Relaxed point defects in Ag2GeCdSe4 (I-4)

Each is one defect in a periodic cell, named by the atoms that it adds and removes. Nearby atoms may have rearranged, and its site needn't be the most stable one. Unless it was free, the lattice is the bulk crystal's, which may come from another functional.

One interstitial Ge atom (Ag12Cd6Ge7Se24, charge +1, atomic moments summing to 0.6 μB), loosely relaxed in r2SCAN:
49
Lattice="3.0308 -9.0923 -5.7665 3.0308 9.0923 -5.7665 9.0923 -3.0308 5.7665" pbc="T T T"
Ag 6.092 -2.992 -8.735
Se 7.534 -1.466 -7.192
Se 4.839 1.305 -7.208
Se 4.677 -4.604 -7.08
Ge 6.159 -0.098 -5.817
Ag 8.999 3.02 -5.796
Ge 6.047 -6.046 -5.743
Ag 9.104 -3.022 -5.722
Ge 12.058 0.004 -5.725
Ag 3.445 2.099 -5.212
Se 4.599 4.542 -4.617
Se 13.487 -4.559 -4.455
Se 4.672 -1.391 -4.476
Se 4.625 -7.414 -4.426
Se 7.471 -4.677 -4.422
Se 10.668 -1.356 -4.354
Se 7.472 1.334 -4.41
Ag 3.132 0.116 -3.023
Cd 6.103 -9.04 -2.94
Ag 3.07 -5.963 -2.9
Cd 6.048 -3.039 -2.919
Cd 6.003 2.967 -2.893
Ag 9.03 -6.044 -2.82
Cd 12.056 -3.001 -2.827
Ag 9.139 0.078 -2.78
Se 1.726 -1.512 -1.47
Se 4.426 -4.385 -1.368
Se 7.709 -1.636 -1.405
Se 7.63 4.518 -1.445
Se 10.414 -10.504 -1.282
Se 7.674 -7.676 -1.307
Se 10.449 -4.443 -1.299
Se 4.387 1.63 -1.313
Se 10.488 1.766 -1.267
Ag 0.071 -0.011 -0.072
Ag 6.171 0.052 -0.05
Ge 8.958 -3.104 -0.026
Ge 3.082 -2.902 -0.04
Ge 8.988 3.197 -0.036
Ag 12.068 -6.092 0.074
Ge 11.09 1.159 1.21
Se 7.566 -4.459 1.344
Se 4.526 -1.498 1.292
Se 7.617 1.775 1.318
Se 10.44 -7.723 1.39
Se 10.215 -1.722 1.479
Cd 9.147 -5.954 2.848
Ag 6.027 -2.939 2.834
Cd 8.88 0.143 3.036

Se in place of one Ag atom (Ag11Cd6Ge6Se25, charge +3), loosely relaxed in r2SCAN:
48
Lattice="3.0308 -9.0923 -5.7665 3.0308 9.0923 -5.7665 9.0923 -3.0308 5.7665" pbc="T T T"
Ag 5.983 -2.973 -8.515
Se 5.895 3.111 -8.265
Se 4.656 -4.706 -7.12
Se 7.507 -1.4 -7.084
Se 4.673 1.431 -6.978
Ag 3.151 -2.948 -5.854
Ge 6.072 -6.078 -5.789
Ag 9.143 -3.042 -5.682
Ge 6.24 -0.01 -5.67
Ge 5.896 6.058 -5.688
Se 4.631 -7.52 -4.532
Se 7.46 -4.72 -4.412
Se 13.566 -4.689 -4.434
Se 4.65 -1.278 -4.425
Se 10.694 -1.248 -4.42
Se 7.534 1.454 -4.356
Se 4.553 4.699 -4.302
Cd 12.062 -3.016 -3.065
Cd 6.037 -3.054 -2.998
Cd 6.091 -9.097 -2.943
Ag 9.21 -6.007 -2.92
Ag 2.981 0.064 -2.857
Ag 9.017 6.045 -2.891
Ag 9.017 -0.001 -2.766
Cd 6.073 3.074 -2.823
Se 7.792 -7.694 -1.482
Se 10.477 -10.57 -1.377
Se 10.543 -4.383 -1.366
Se 1.652 -1.687 -1.439
Se 7.631 -1.695 -1.369
Se 10.499 1.623 -1.374
Se 4.414 1.613 -1.344
Se 7.73 4.447 -1.296
Se 4.358 -4.581 -1.224
Ge 9.102 -9.115 -0.106
Ag 6.26 -6.204 0.043
Ge 9.079 -3.046 -0.033
Ag 6.067 -0.008 -0.026
Ge 9.122 3.009 -0.012
Ag 12.061 0.056 0.079
Se 10.551 -7.621 1.136
Se 7.662 -4.397 1.324
Se 4.431 -1.71 1.265
Se 10.477 -1.662 1.315
Se 7.699 1.634 1.303
Cd 9.059 -6.101 2.786
Cd 9.054 -0.033 2.854
Ag 9.12 -3.117 5.678

Se in place of one Ag atom (Ag11Cd6Ge6Se25, charge +1), relaxed in r2SCAN:
48
Lattice="3.0308 -9.0923 -5.7665 3.0308 9.0923 -5.7665 9.0923 -3.0308 5.7665" pbc="T T T"
Ag 6.061 -3.005 -8.847
Cd 9.02 -0.097 -8.679
Ag 5.901 3.116 -8.557
Se 4.706 -4.579 -7.195
Se 7.37 -1.455 -7.162
Se 4.651 1.34 -7.143
Ge 6.152 -5.976 -5.928
Ag 9.11 -3.016 -5.855
Ag 3.052 -3.023 -5.765
Ge 6.042 -0.029 -5.782
Ge 6.148 5.939 -5.732
Ge 11.989 0.129 -5.637
Se 13.469 -4.733 -4.586
Se 4.639 -7.224 -4.47
Se 7.488 -4.671 -4.47
Se 7.496 1.316 -4.463
Se 4.648 -1.389 -4.399
Se 10.697 -1.416 -4.412
Se 4.697 4.581 -4.425
Ag 9.071 -6.041 -2.907
Cd 12.148 -3.121 -2.939
Cd 6.08 -3.032 -2.903
Ag 9.036 -0.077 -2.875
Cd 6.105 2.944 -2.923
Ag 2.971 -0.161 -2.77
Ag 9.213 6.066 -2.754
Cd 12.157 3.104 -2.68
Se 7.653 -7.698 -1.406
Se 4.497 -4.509 -1.353
Se 10.468 -4.471 -1.368
Se 4.415 1.578 -1.389
Se 10.435 1.552 -1.372
Se 7.704 4.387 -1.385
Se 10.495 -10.233 -1.31
Se 7.7 -1.677 -1.305
Se 1.693 -1.653 -1.079
Ag 6.127 -6.058 0.042
Ge 9.097 -3.087 0.007
Ag 6.002 -0.087 0.036
Ag 12.117 -0.041 -0.018
Ge 9.021 2.925 -0.047
Se 11.983 -11.497 0.061
Se 10.579 -1.769 1.342
Se 7.614 1.582 1.339
Se 10.439 -7.606 1.391
Se 7.731 -4.43 1.427
Se 4.471 -1.733 1.441
Cd 9.308 0.069 2.665

Se in place of one Ge atom (Ag12Cd6Ge5Se25, charge +2), relaxed in r2SCAN:
48
Lattice="3.0308 -9.0923 -5.7665 3.0308 9.0923 -5.7665 9.0923 -3.0308 5.7665" pbc="T T T"
Ag 6.085 -2.938 -8.668
Ag 6.005 2.94 -8.645
Se 4.704 -4.61 -7.134
Se 7.586 -1.491 -7.146
Se 4.611 1.448 -7.066
Ge 6.059 -6.022 -5.769
Se 6.041 -0.084 -5.78
Ge 12.113 -0.027 -5.78
Ge 6.096 6.004 -5.754
Ag 3.042 -3.121 -5.676
Ag 9.204 -3.108 -5.741
Se 4.634 -7.43 -4.46
Se 13.547 -4.665 -4.47
Se 7.482 1.433 -4.507
Se 7.46 -4.656 -4.41
Se 10.69 -1.345 -4.389
Se 4.639 4.688 -4.41
Se 4.458 -1.444 -4.247
Cd 6.099 -9.058 -2.963
Ag 9.095 -6.015 -2.877
Cd 12.1 -3.049 -2.921
Ag 8.98 0.071 -2.909
Cd 6.004 3.015 -2.859
Cd 6.041 -3.071 -2.833
Ag 2.939 0.035 -2.813
Se 7.745 -7.705 -1.384
Se 7.732 -1.638 -1.359
Se 10.448 1.625 -1.399
Se 7.744 4.422 -1.426
Se 10.502 -10.487 -1.34
Se 4.388 -4.52 -1.339
Se 10.528 -4.464 -1.322
Se 1.67 -1.668 -1.327
Se 4.4 1.61 -1.297
Ag 6.172 -6.036 -0.051
Ge 9.139 -3.039 -0.021
Ag 6.105 -0.027 0.012
Ag 12.038 0.066 0.042
Ge 9.082 3.03 -0.029
Se 7.711 -4.378 1.343
Se 4.466 -1.671 1.326
Se 7.668 1.681 1.332
Se 10.482 -7.759 1.377
Se 10.49 -1.633 1.364
Cd 9.097 -6.05 2.859
Ag 6.101 -2.988 2.885
Cd 9.089 0.06 2.881
Ag 9.106 -3.054 5.715

Ag in place of one Se atom (Ag13Cd6Ge6Se23, charge +1), loosely relaxed in r2SCAN:
48
Lattice="3.0308 -9.0923 -5.7665 3.0308 9.0923 -5.7665 9.0923 -3.0308 5.7665" pbc="T T T"
Ag 6.038 0.03 -11.421
Ag 6.106 -3.187 -8.683
Cd 8.99 -0.064 -8.646
Ag 5.92 2.964 -8.517
Se 4.53 1.185 -7.271
Se 7.353 -1.436 -7.169
Se 4.689 -4.686 -7.09
Ag 8.921 -3.088 -5.887
Ge 6.03 -6.11 -5.741
Ag 3.082 -3.019 -5.724
Ge 12.079 0.007 -5.728
Ge 6.171 0.134 -5.721
Ag 6.597 2.627 -5.431
Se 10.562 -1.404 -4.538
Se 4.747 4.554 -4.546
Se 7.509 -4.78 -4.422
Se 13.553 -4.746 -4.379
Se 4.728 -1.37 -4.447
Se 4.622 -7.402 -4.345
Cd 11.921 -3.136 -3.051
Cd 6.162 -3.006 -3.019
Ag 3.056 -0.071 -2.97
Ag 9.066 -6.121 -2.786
Ag 9.521 -0.26 -2.522
Cd 5.897 3.336 -2.49
Se 7.639 -7.764 -1.358
Se 4.414 -4.391 -1.408
Se 4.37 1.571 -1.356
Se 10.553 1.714 -1.361
Se 10.463 -10.468 -1.276
Se 10.431 -4.474 -1.295
Se 1.658 -1.568 -1.301
Se 7.679 -1.63 -1.332
Se 7.832 4.507 -1.295
Ag 6.346 -5.809 -0.294
Ag 12.043 -0.198 -0.213
Ge 3.075 -2.954 -0.011
Ge 9.086 -3.023 0.018
Ag 6.076 0.034 0.025
Ge 9.125 2.987 0.04
Se 10.491 -7.72 1.351
Se 7.689 -4.353 1.413
Se 10.475 -1.651 1.382
Se 4.45 -1.619 1.365
Se 7.682 1.652 1.37
Cd 9.184 -6 2.844
Ag 6.09 -2.921 2.896
Cd 9.073 -0.005 2.917

Ag in place of one Se atom (Ag13Cd6Ge6Se23, charge -1), relaxed in r2SCAN:
48
Lattice="3.0308 -9.0923 -5.7665 3.0308 9.0923 -5.7665 9.0923 -3.0308 5.7665" pbc="T T T"
Ag 6.018 -0.029 -11.402
Cd 8.939 -0.217 -8.768
Ag 5.893 2.945 -8.651
Se 7.205 -1.653 -7.446
Se 4.618 -4.677 -7.116
Se 4.502 1.401 -7.108
Ge 6.073 -6.104 -5.85
Ag 8.912 -2.934 -5.904
Ge 6.156 0.011 -5.905
Ge 11.956 0.018 -5.685
Ge 6.132 5.998 -5.745
Ag 3.19 3.145 -5.45
Ag 8.359 1.063 -5.163
Se 7.44 -4.696 -4.464
Se 4.625 -1.366 -4.519
Se 4.652 -7.415 -4.418
Se 10.45 -1.297 -4.36
Se 5.168 4.441 -4.252
Se 13.502 -4.679 -4.228
Cd 7.194 2.51 -3.164
Ag 3.037 5.548 -3.241
Cd 6.033 -2.969 -3.01
Cd 11.96 -2.964 -2.862
Ag 8.889 -6.059 -2.758
Ag 3.135 -0.036 -2.793
Cd 12.08 3.053 -2.772
Ag 8.842 6.125 -2.709
Ag 9.001 0.293 -2.641
Se 4.481 1.847 -1.577
Se 4.398 -4.444 -1.485
Se 7.672 -1.593 -1.354
Se 7.419 -7.758 -1.278
Se 10.355 -4.429 -1.3
Se 1.671 -1.655 -1.254
Se 10.343 -10.465 -1.229
Se 7.62 4.374 -1.227
Se 10.561 1.68 -1.068
Ag 6.014 0.227 -0.187
Ag 6.289 -5.533 -0.092
Ag 12.071 -6.065 0.004
Ge 9.088 -2.929 0.058
Ge 9.066 3.105 0.151
Se 4.539 -1.598 1.232
Se 10.364 -7.672 1.363
Se 10.521 -1.617 1.438
Se 7.609 1.689 1.447
Se 7.727 -4.202 1.569
Cd 9 -0.027 2.931

Ag in place of one Se atom (Ag13Cd6Ge6Se23, charge -3), loosely relaxed in r2SCAN:
48
Lattice="3.0308 -9.0923 -5.7665 3.0308 9.0923 -5.7665 9.0923 -3.0308 5.7665" pbc="T T T"
Ag 6.05 -3.384 -8.793
Cd 9.183 -0.102 -8.58
Ag 6.17 2.912 -8.519
Se 7.412 -1.625 -7.354
Se 4.607 1.274 -7.164
Se 4.63 -4.733 -7.073
Ge 6.162 -6.078 -5.82
Ag 3.036 -9.038 -5.725
Ge 6.11 -0.222 -5.737
Ge 12.071 -0.041 -5.657
Ag 6.729 2.517 -5.704
Ag 3.002 3.066 -5.685
Ag 8.931 -2.82 -5.545
Ag 9.25 2.804 -4.751
Se 4.374 -1.592 -4.653
Se 4.795 -7.488 -4.41
Se 4.927 4.589 -4.437
Se 7.441 -4.714 -4.336
Se 13.606 -4.711 -4.331
Se 10.558 -1.161 -4.222
Ag 7.746 0.659 -3.903
Cd 11.962 -3.053 -2.981
Cd 6.034 -2.798 -3.029
Cd 6.883 3.074 -2.966
Ag 9.024 -6.162 -2.753
Ag 3.26 -0.018 -2.844
Ag 9.087 5.89 -2.834
Cd 12.16 2.828 -2.587
Se 7.691 -1.071 -2.068
Se 4.59 1.852 -1.524
Se 10.399 -4.415 -1.395
Se 10.406 -10.486 -1.315
Se 4.572 -4.331 -1.336
Se 1.726 -1.602 -1.291
Se 10.291 1.493 -1.283
Se 7.597 -7.672 -1.131
Se 7.705 4.581 -0.976
Ag 6.161 0.065 -0.28
Ag 11.815 -6.246 -0.157
Ge 8.861 -2.875 -0.083
Ge 3.159 -2.962 0.017
Ge 9.138 3.011 0.113
Se 4.646 -1.595 1.323
Se 10.604 -1.719 1.398
Se 7.685 1.621 1.427
Se 10.511 -7.831 1.477
Se 7.929 -4.508 1.695
Cd 9.154 -0.126 2.828

Cd in place of one Se atom (Ag12Cd7Ge6Se23, charge +2), relaxed in r2SCAN:
48
Lattice="3.0308 -9.0923 -5.7665 3.0308 9.0923 -5.7665 9.0923 -3.0308 5.7665" pbc="T T T"
Ag 6.029 -3.376 -8.953
Cd 8.828 -0.19 -8.888
Ag 5.961 3.126 -8.622
Se 7.252 -1.606 -7.336
Se 4.661 -4.623 -7.094
Se 4.723 1.391 -7.117
Ag 8.872 -3.046 -5.863
Ge 6.151 -0.048 -5.812
Ge 5.981 -6.067 -5.735
Ge 12.153 -0.039 -5.698
Ag 3.105 8.966 -5.704
Cd 8.62 0.61 -5.167
Se 4.753 4.483 -4.631
Se 4.658 -1.336 -4.472
Se 4.531 -7.383 -4.398
Se 7.411 -4.704 -4.385
Se 13.494 -4.674 -4.353
Se 10.635 -1.446 -4.438
Cd 6.027 -2.963 -2.936
Ag 3.073 0.063 -2.938
Cd 12.117 -3.115 -2.727
Ag 8.845 -6.009 -2.644
Ag 9.557 -0.176 -2.511
Cd 5.714 3.593 -2.405
Se 7.529 -7.951 -1.355
Se 4.486 -4.474 -1.387
Se 1.761 -1.615 -1.368
Se 7.69 -1.568 -1.358
Se 10.377 -4.429 -1.253
Se 4.376 1.657 -1.312
Se 7.784 4.591 -1.272
Se 10.518 -10.5 -1.234
Se 10.489 1.786 -1.235
Ag 6.604 -5.732 -0.431
Ag 11.991 -0.147 -0.115
Ag 12.1 -6.061 0.024
Ge 3.112 -3.062 -0.045
Ag 6.12 0.086 0.015
Ge 9.056 -2.941 0.056
Ge 8.988 3.077 0.125
Se 4.464 -1.628 1.282
Se 10.399 -7.646 1.386
Se 7.65 -4.28 1.432
Se 10.434 -1.588 1.429
Se 7.549 1.755 1.485
Cd 9.081 -5.927 2.928
Ag 6.045 -2.835 2.921
Cd 9.016 0.08 2.935

Cd in place of one Se atom (Ag12Cd7Ge6Se23, charge +1, atomic moments summing to 0.6 μB), relaxed in r2SCAN:
48
Lattice="3.0308 -9.0923 -5.7665 3.0308 9.0923 -5.7665 9.0923 -3.0308 5.7665" pbc="T T T"
Ag 6.075 -3.371 -8.844
Cd 8.899 -0.199 -8.749
Ag 5.915 3.048 -8.631
Se 7.281 -1.596 -7.257
Se 4.652 -4.671 -7.078
Se 4.646 1.344 -7.141
Ag 8.962 -3.097 -5.903
Ge 6.132 -0.018 -5.784
Ge 5.987 -6.098 -5.713
Ge 12.09 -0.05 -5.727
Ag 3.077 9.001 -5.703
Cd 8.257 1.299 -4.716
Se 4.756 4.492 -4.602
Se 10.636 -1.475 -4.467
Se 4.634 -1.38 -4.47
Se 4.574 -7.431 -4.357
Se 7.434 -4.712 -4.406
Se 13.552 -4.731 -4.351
Cd 12.106 -3.082 -2.874
Cd 6.035 -2.985 -2.945
Ag 3.066 0.016 -2.933
Ag 8.868 -6.004 -2.648
Ag 9.449 -0.15 -2.629
Cd 5.743 3.574 -2.392
Se 7.584 -7.905 -1.4
Se 4.445 -4.486 -1.415
Se 1.724 -1.63 -1.355
Se 7.689 -1.585 -1.361
Se 10.425 -4.411 -1.3
Se 4.377 1.639 -1.321
Se 10.502 1.729 -1.278
Se 7.854 4.554 -1.32
Se 10.502 -10.512 -1.248
Ag 6.528 -5.752 -0.403
Ag 12.012 -0.123 -0.117
Ag 12.089 -6.066 0.008
Ge 3.105 -3.063 -0.045
Ge 9.098 -2.949 0.026
Ag 6.137 0.092 0.014
Ge 9.056 3.045 0.098
Se 10.406 -7.686 1.347
Se 4.455 -1.623 1.272
Se 7.703 -4.306 1.395
Se 10.458 -1.592 1.42
Se 7.588 1.764 1.465
Ag 6.094 -2.843 2.845
Cd 9.105 -5.985 2.898
Cd 9.004 0.05 2.925

Cd in place of one Ag atom (Ag11Cd7Ge6Se24, charge +1), relaxed in r2SCAN:
48
Lattice="3.0308 -9.0923 -5.7665 3.0308 9.0923 -5.7665 9.0923 -3.0308 5.7665" pbc="T T T"
Ag 6.054 -3.032 -8.647
Cd 9.139 -0.041 -8.621
Se 4.669 -4.658 -7.117
Se 7.446 -1.413 -7.117
Se 4.656 1.389 -7.123
Ge 6.067 -6.03 -5.781
Ag 9.1 -3.052 -5.76
Ag 3.059 -3.007 -5.768
Ge 6.097 -0.002 -5.767
Ge 12.124 -0.048 -5.789
Ge 6.025 6.058 -5.759
Ag 9.124 3.004 -5.746
Se 4.674 -7.471 -4.419
Se 7.464 -4.687 -4.405
Se 13.528 -4.698 -4.424
Se 10.704 -1.369 -4.42
Se 4.655 -1.339 -4.427
Se 7.465 1.396 -4.42
Se 4.646 4.67 -4.414
Cd 3.031 -6.058 -2.887
Ag 9.102 -6.059 -2.884
Cd 12.088 -3.065 -2.934
Cd 6.087 -2.987 -2.926
Ag 3.025 0.023 -2.879
Ag 9.072 0.007 -2.88
Cd 6.053 3.027 -2.865
Cd 12.086 3.058 -2.857
Ag 9.086 6.056 -2.885
Se 10.489 -10.513 -1.359
Se 1.661 -1.628 -1.363
Se 10.464 1.618 -1.353
Se 7.716 4.43 -1.354
Se 7.745 -7.697 -1.346
Se 4.441 -4.421 -1.347
Se 10.477 -4.441 -1.347
Se 7.712 -1.628 -1.348
Se 4.394 1.628 -1.328
Ge 9.092 -3.037 -0.012
Ag 6.071 0.002 0.008
Ag 12.101 0.009 0.021
Ge 9.085 3.021 -0.01
Ag 12.114 6.035 -0.004
Se 10.482 -7.692 1.337
Se 7.683 -4.407 1.338
Se 4.437 -1.671 1.325
Se 10.493 -1.661 1.343
Se 7.682 1.655 1.343
Cd 9.092 0.001 2.857

Cd in place of one Ge atom (Ag12Cd7Ge5Se24, charge -2), loosely relaxed in r2SCAN:
48
Lattice="3.0308 -9.0923 -5.7665 3.0308 9.0923 -5.7665 9.0923 -3.0308 5.7665" pbc="T T T"
Ag 6.019 0.017 -11.431
Ag 6.068 -3.085 -8.706
Cd 9.107 -0.106 -8.707
Se 7.554 -1.543 -7.286
Se 4.573 1.549 -7.274
Se 4.674 -4.67 -7.129
Ge 6.062 -6.068 -5.776
Ag 9.011 -3.077 -5.809
Cd 6.068 -0.002 -5.767
Ge 12.06 0.002 -5.801
Ag 3.051 2.987 -5.774
Ge 6.077 6.002 -5.769
Ag 3.049 -3.033 -5.748
Ag 9.165 3.014 -5.678
Se 10.632 -1.37 -4.498
Se 4.678 -7.431 -4.404
Se 7.436 -4.695 -4.392
Se 4.701 4.626 -4.417
Se 13.481 -4.678 -4.342
Se 4.5 -1.494 -4.272
Se 7.639 1.476 -4.267
Ag 2.991 -5.996 -2.971
Ag 9.104 -6.038 -2.874
Cd 5.962 -3.049 -2.871
Cd 12.084 -2.905 -2.906
Cd 6.175 3.033 -2.877
Cd 12.133 3.019 -2.868
Ag 2.967 -0.036 -2.794
Ag 9.167 0.013 -2.798
Se 7.693 -7.7 -1.423
Se 10.492 -4.412 -1.362
Se 7.741 -1.677 -1.386
Se 4.405 1.664 -1.391
Se 10.465 -10.492 -1.339
Se 4.413 -4.52 -1.314
Se 10.524 1.654 -1.264
Se 7.743 4.476 -1.294
Se 1.595 -1.664 -1.25
Ag 6.111 0.033 -0.109
Ge 9.117 -3.03 -0.002
Ge 9.11 3.056 0.016
Se 4.506 -1.66 1.237
Se 10.431 -7.673 1.263
Se 7.681 1.658 1.335
Se 7.723 -4.39 1.371
Se 10.496 -1.65 1.378
Ag 6.044 -3.015 2.874
Cd 9.08 0.003 2.879

Cd in place of one Ge atom (Ag12Cd7Ge5Se24, charge -1, atomic moments summing to 0.8 μB), relaxed in r2SCAN:
48
Lattice="3.0308 -9.0923 -5.7665 3.0308 9.0923 -5.7665 9.0923 -3.0308 5.7665" pbc="T T T"
Ag 6.027 0.018 -11.439
Ag 6.062 -3.101 -8.717
Cd 9.117 -0.1 -8.706
Se 7.541 -1.547 -7.289
Se 4.589 1.548 -7.261
Se 4.671 -4.664 -7.121
Ge 6.062 -6.069 -5.777
Ag 9.013 -3.07 -5.815
Ag 3.03 -3.036 -5.752
Ge 12.068 -0.006 -5.81
Ag 3.041 2.996 -5.777
Ge 6.075 6.01 -5.759
Cd 6.076 -0.014 -5.737
Ag 9.157 3.03 -5.7
Se 10.628 -1.373 -4.495
Se 4.679 -7.431 -4.401
Se 7.439 -4.68 -4.402
Se 4.701 4.614 -4.413
Se 13.491 -4.674 -4.345
Se 4.497 -1.505 -4.276
Se 7.642 1.498 -4.272
Ag 2.985 -6.002 -2.982
Ag 9.093 -6.028 -2.882
Cd 5.968 -3.06 -2.858
Cd 12.083 -2.92 -2.889
Ag 2.97 -0.043 -2.801
Ag 9.17 0.018 -2.82
Cd 6.164 3.037 -2.841
Se 7.694 -7.692 -1.414
Se 10.489 -4.42 -1.361
Se 7.747 -1.671 -1.399
Se 4.4 1.651 -1.385
Se 10.466 -10.501 -1.341
Se 4.401 -4.528 -1.314
Se 1.601 -1.662 -1.252
Se 10.512 1.657 -1.282
Se 7.754 4.483 -1.292
Ag 6.119 0.026 -0.114
Ge 9.126 -3.021 -0.001
Ge 9.104 3.054 0.033
Se 4.509 -1.658 1.241
Se 10.431 -7.684 1.276
Se 7.675 1.655 1.34
Se 7.725 -4.384 1.357
Se 10.507 -1.646 1.381
Cd 9.103 -6.058 2.896
Ag 6.049 -3.016 2.864
Cd 9.078 0.005 2.886

Ge in place of one Se atom (Ag12Cd6Ge7Se23, charge -2), relaxed in r2SCAN:
48
Lattice="3.0308 -9.0923 -5.7665 3.0308 9.0923 -5.7665 9.0923 -3.0308 5.7665" pbc="T T T"
Ag 5.967 -3.074 -8.626
Cd 9.061 -0.071 -8.621
Ag 6.005 3.06 -8.585
Se 7.376 -1.445 -7.15
Se 4.622 -4.702 -7.085
Se 4.696 1.34 -7.136
Ag 9.026 -2.99 -5.783
Ag 3.184 3 -5.754
Ge 6.028 -6.099 -5.734
Ge 6.222 0.106 -5.655
Ag 9.023 2.992 -5.701
Se 4.638 -1.363 -4.496
Se 7.4 -4.65 -4.395
Se 13.523 -4.685 -4.429
Se 10.761 -1.417 -4.44
Se 4.664 4.78 -4.413
Se 4.613 -7.452 -4.344
Ge 7.708 1.39 -4.295
Cd 6.16 2.958 -3.077
Ag 9 -6.054 -2.888
Cd 12.129 -3.053 -2.862
Cd 6.014 -2.917 -2.907
Ag 3.123 0.043 -2.886
Ag 9.133 -0.022 -2.876
Cd 12.081 2.979 -2.856
Ag 9.042 6.006 -2.892
Se 10.494 -10.535 -1.394
Se 7.709 -7.736 -1.358
Se 10.442 -4.455 -1.363
Se 4.422 -4.387 -1.364
Se 1.66 -1.6 -1.409
Se 7.754 -1.605 -1.374
Se 4.43 1.735 -1.373
Se 10.5 1.592 -1.256
Se 7.655 4.442 -1.302
Ag 6.084 0.065 -0.101
Ge 9.111 -9.132 -0.03
Ag 12.11 -6.046 0.006
Ge 3.028 -2.993 -0.028
Ge 9.073 -3.048 0.027
Ag 0.029 -0.009 0.001
Ge 9.071 3.047 -0.009
Se 10.484 -7.72 1.329
Se 4.465 -1.609 1.297
Se 10.546 -1.64 1.324
Se 7.661 -4.48 1.356
Se 7.674 1.678 1.371
Cd 9.106 -0.024 2.828

Ge in place of one Se atom (Ag12Cd6Ge7Se23, charge -1, atomic moments summing to 0.6 μB), relaxed in r2SCAN:
48
Lattice="3.0308 -9.0923 -5.7665 3.0308 9.0923 -5.7665 9.0923 -3.0308 5.7665" pbc="T T T"
Ag 5.967 -3.088 -8.658
Cd 9.045 -0.083 -8.632
Ag 5.982 3.065 -8.602
Se 7.365 -1.46 -7.159
Se 4.625 -4.693 -7.087
Se 4.69 1.364 -7.096
Ag 9.014 -3.01 -5.793
Ag 3.123 3.059 -5.77
Ge 6.059 6.043 -5.758
Ge 6.003 -6.091 -5.721
Ge 6.189 0.067 -5.68
Ag 9.183 2.95 -5.749
Se 4.659 -1.385 -4.454
Se 10.733 -1.409 -4.46
Se 7.404 -4.669 -4.402
Se 13.524 -4.669 -4.423
Ge 7.681 1.462 -4.36
Se 4.684 4.707 -4.368
Se 4.605 -7.447 -4.338
Ag 9.055 -6.018 -2.901
Cd 5.992 -3.009 -2.873
Cd 12.145 -3.016 -2.872
Ag 3.079 0.015 -2.911
Ag 9.193 0.022 -2.89
Cd 6.121 2.878 -2.938
Ag 9.033 6.032 -2.875
Se 10.494 -10.542 -1.363
Se 7.758 -7.753 -1.431
Se 10.458 -4.415 -1.363
Se 1.684 -1.642 -1.384
Se 7.724 -1.585 -1.406
Se 4.432 -4.478 -1.298
Se 4.362 1.668 -1.329
Se 10.498 1.663 -1.308
Se 7.657 4.444 -1.309
Ge 9.111 -9.123 -0.033
Ag 12.115 -6.039 0.01
Ge 9.098 -2.987 -0.025
Ag 0.056 -0.024 0.002
Ag 6.071 0.051 -0.047
Ge 9.071 3.068 -0.001
Se 10.473 -7.705 1.328
Se 7.682 -4.371 1.316
Se 4.448 -1.636 1.31
Se 10.525 -1.624 1.32
Se 7.686 1.674 1.359
Cd 9.067 -6.038 2.86
Cd 9.085 -0.019 2.856

Ge in place of one Ag atom (Ag11Cd6Ge7Se24, charge +3), relaxed in r2SCAN:
48
Lattice="3.0308 -9.0923 -5.7665 3.0308 9.0923 -5.7665 9.0923 -3.0308 5.7665" pbc="T T T"
Ag 6.063 0.005 -11.476
Ag 6.047 -3.043 -8.632
Cd 9.231 -0.095 -8.534
Se 4.754 1.525 -7.247
Se 4.612 -4.622 -7.114
Se 7.458 -1.423 -7.111
Ge 6.036 -5.931 -5.774
Ag 9.119 -3.072 -5.761
Ge 12.163 -0.164 -5.803
Ge 6.206 0.046 -5.754
Ag 3.056 -2.994 -5.711
Ge 5.911 6.038 -5.721
Se 4.643 -1.223 -4.483
Se 7.482 -4.693 -4.381
Se 13.545 -4.715 -4.426
Se 10.682 -1.356 -4.407
Se 7.493 1.472 -4.394
Se 4.592 4.612 -4.388
Se 4.567 -7.378 -4.253
Cd 12.068 -3.088 -3.002
Cd 6.085 -2.933 -3.045
Ge 3.035 -6.059 -2.879
Ag 9.157 -6.055 -2.876
Ag 3.003 0.05 -2.88
Ag 9.023 0.001 -2.854
Cd 6.004 3.004 -2.771
Cd 12.064 3.103 -2.803
Se 4.332 -4.515 -1.49
Se 10.538 -10.571 -1.397
Se 7.66 -1.655 -1.362
Se 10.453 1.61 -1.374
Se 7.719 4.434 -1.361
Se 7.846 -7.692 -1.293
Se 10.529 -4.447 -1.338
Se 1.644 -1.584 -1.336
Se 4.297 1.61 -1.235
Ge 9.089 -3.049 -0.053
Ag 6.075 -6.069 -0.046
Ag 6.074 0.003 0.017
Ag 12.082 -0.014 -0.038
Ge 9.085 3.02 -0.019
Se 7.688 -4.448 1.287
Se 4.432 -1.721 1.279
Se 10.506 -1.671 1.289
Se 7.68 1.651 1.323
Se 10.623 -7.804 1.463
Ag 6.069 -3.069 2.847
Cd 9.109 -0.002 2.798
